Relaxed structures from a DFT study of the aqueous cleavage of the Ga-As bond of Ga(OH)2(H2O)-AsH2 (a cluster model of GaAs) by water; 4 further explicit waters, hydrolysis

They can include metastable forms and fragments. Learned potentials proposed many of the starting structures.

The reactants' complex (1 As, 1 Ga, 16 H and 8 O atoms, singlet), relaxed in B3LYP-D4 in a continuum of water:
26
pbc="F F F"
O -0.098 -0.233 -1.54
Ga -0.939 -0.908 0.014
O -2.504 0.1 0.201
O -2.384 2.683 0.888
As -0.867 -3.315 0.324
O 0.241 -0.095 1.374
O 0.978 2.233 -1.553
O 0.344 2.498 1.104
O 2.382 -1.301 -1.602
O 2.655 -1.117 1.093
H -0.611 -0.422 -2.34
H -3.187 -0.394 0.679
H -2.843 2.795 1.733
H -2.48 1.714 0.663
H -1.754 -3.569 -0.893
H -2.054 -3.317 1.284
H 1.174 -0.472 1.331
H 0.316 0.916 1.31
H 1.923 2.114 -1.731
H 0.59 1.316 -1.59
H -0.627 2.681 1.07
H 0.633 2.525 0.159
H 2.323 -2.213 -1.923
H 1.452 -0.947 -1.653
H 2.628 -1.266 0.111
H 2.709 -2.001 1.486

The products' complex (1 As, 1 Ga, 16 H and 8 O atoms, singlet), relaxed in B3LYP-D4 in a continuum of water:
26
pbc="F F F"
O 0.729 0.792 -1.56
Ga -0.286 1.606 -0.248
O -1.236 2.916 -1.12
O 0.586 2.065 1.319
As 2.691 -1.643 -0.003
O -0.878 -0.439 -3.317
O -1.585 0.338 0.445
O -0.621 -1.451 2.08
O 1.413 0.101 2.937
O -2.863 -0.814 -1.522
H 1.324 0.117 -1.181
H -1.769 3.444 -0.507
H 1.246 2.76 1.18
H -1.219 -1.62 2.825
H 3.679 -1.249 1.088
H 3.671 -2.593 -0.68
H -1.069 0.192 -4.027
H -0.247 0.038 -2.706
H -2.116 -0.124 -0.283
H -1.233 -0.372 1.077
H 0.154 -0.963 2.468
H 2.049 -2.739 0.835
H 1.177 0.855 2.327
H 2.261 -0.235 2.608
H -2.21 -0.676 -2.261
H -3.65 -0.307 -1.774

An intermediate (1 As, 1 Ga, 16 H and 8 O atoms, singlet), relaxed in B3LYP-D4 in a continuum of water:
26
pbc="F F F"
O 1.442 -0.068 -0.105
Ga 0.008 0.2 1.043
O -0.124 2.003 1.465
O 0.905 1.586 -2.266
As 0.375 -1.117 3.124
O -1.481 -0.481 0.163
O -0.93 -3.199 -0.047
O -1.131 -0.328 -2.582
O 0.985 -2.133 -1.872
O -0.385 3.537 -0.742
H 2.298 0.047 0.333
H -0.799 2.172 2.14
H 1.215 1.018 -1.522
H 0.469 2.342 -1.81
H 1.446 -0.6 4.036
H -0.813 -1.228 4.031
H -1.357 -0.381 -1.623
H -2.312 -0.153 0.539
H -1.268 -2.289 0.115
H 0.772 -2.545 2.91
H 1.277 -1.464 -1.208
H -0.471 0.403 -2.61
H -0.21 -3.03 -0.691
H 0.257 -1.657 -2.327
H 0.137 4.341 -0.602
H -0.305 3.025 0.107

A reactant or product on its own (10 H and 5 O atoms, singlet), relaxed in B3LYP-D4 in a continuum of water:
15
pbc="F F F"
O 1.069 1.485 -1.443
O -1.591 0.881 -1.409
O 2.287 -0.052 0.456
O 0.343 -1.385 1.834
O -1.974 -1.12 0.408
H 1.057 -0.893 1.353
H 0.101 1.268 -1.456
H -1.761 0.182 -0.726
H -2.115 1.645 -1.125
H 2.879 -0.675 0.008
H 1.873 0.481 -0.271
H 1.379 1.317 -2.346
H 0.312 -0.987 2.717
H -1.161 -1.201 0.97
H -2.697 -0.946 1.03
